Relaxed surfaces of Nb10O23 (P-1)

Miller indices refer to the conventional cell with roughly a = 6.8 Å, b = 7.8 Å, c = 18.5 Å, alpha = 89.7°, beta = 83.9°, gamma = 71.4°. A slab's termination, or an adsorbate's site, needn't be the most stable one. Unless it was free, the lattice is the bulk crystal's, which may come from another functional.

A (001) slab (20 Nb and 46 O atoms, net moment 1.1 μB), relaxed in r2SCAN:
66
Lattice="6.7528 0 0 2.4785 7.361 0 0 0 31.3665" pbc="T T F"
O 1.976 2.366 7.382
O 4.406 3.897 7.38
O 3.07 0.074 7.506
O 5.904 1.341 7.506
O 7.231 4.922 7.505
O 3.313 6.189 7.505
Nb 0.867 0.747 7.91
Nb 5.515 5.516 7.91
Nb 3.95 1.932 7.961
Nb 2.432 4.331 7.961
O 0.967 0.805 9.679
O 4.05 1.81 9.709
O 2.334 4.453 9.709
O 5.415 5.457 9.679
O 3.069 0.101 11.689
O 5.934 1.28 11.71
O 2.059 2.483 11.703
O 4.326 3.779 11.705
O 7.203 4.98 11.708
O 3.316 6.16 11.69
Nb 1.006 0.788 11.851
Nb 4.125 1.791 11.865
Nb 2.26 4.469 11.864
Nb 5.378 5.473 11.851
O 1.031 0.787 13.688
O 4.099 1.787 13.697
O 2.285 4.473 13.697
O 5.356 5.475 13.688
O 3.084 0.095 15.684
Nb 1.011 0.788 15.683
O 5.946 1.288 15.682
Nb 4.13 1.79 15.684
O 2.057 2.483 15.684
O 4.33 3.777 15.682
Nb 2.257 4.47 15.683
O 7.194 4.972 15.685
Nb 5.376 5.472 15.683
O 3.303 6.165 15.683
O 1.031 0.785 17.679
O 4.103 1.787 17.669
O 2.288 4.473 17.669
O 5.356 5.473 17.679
Nb 1.009 0.787 19.515
Nb 4.127 1.791 19.502
Nb 2.263 4.469 19.502
Nb 5.381 5.472 19.516
O 3.071 0.1 19.677
O 5.937 1.28 19.658
O 2.061 2.481 19.662
O 4.329 3.777 19.663
O 7.206 4.98 19.656
O 3.318 6.159 19.678
O 0.972 0.803 21.688
O 4.053 1.807 21.657
O 2.337 4.45 21.657
O 5.42 5.455 21.687
Nb 3.955 1.929 23.405
Nb 2.437 4.328 23.405
Nb 0.872 0.744 23.457
Nb 5.52 5.513 23.456
O 3.075 0.071 23.861
O 5.909 1.338 23.861
O 7.236 4.919 23.861
O 3.317 6.186 23.861
O 1.981 2.363 23.986
O 4.411 3.894 23.985
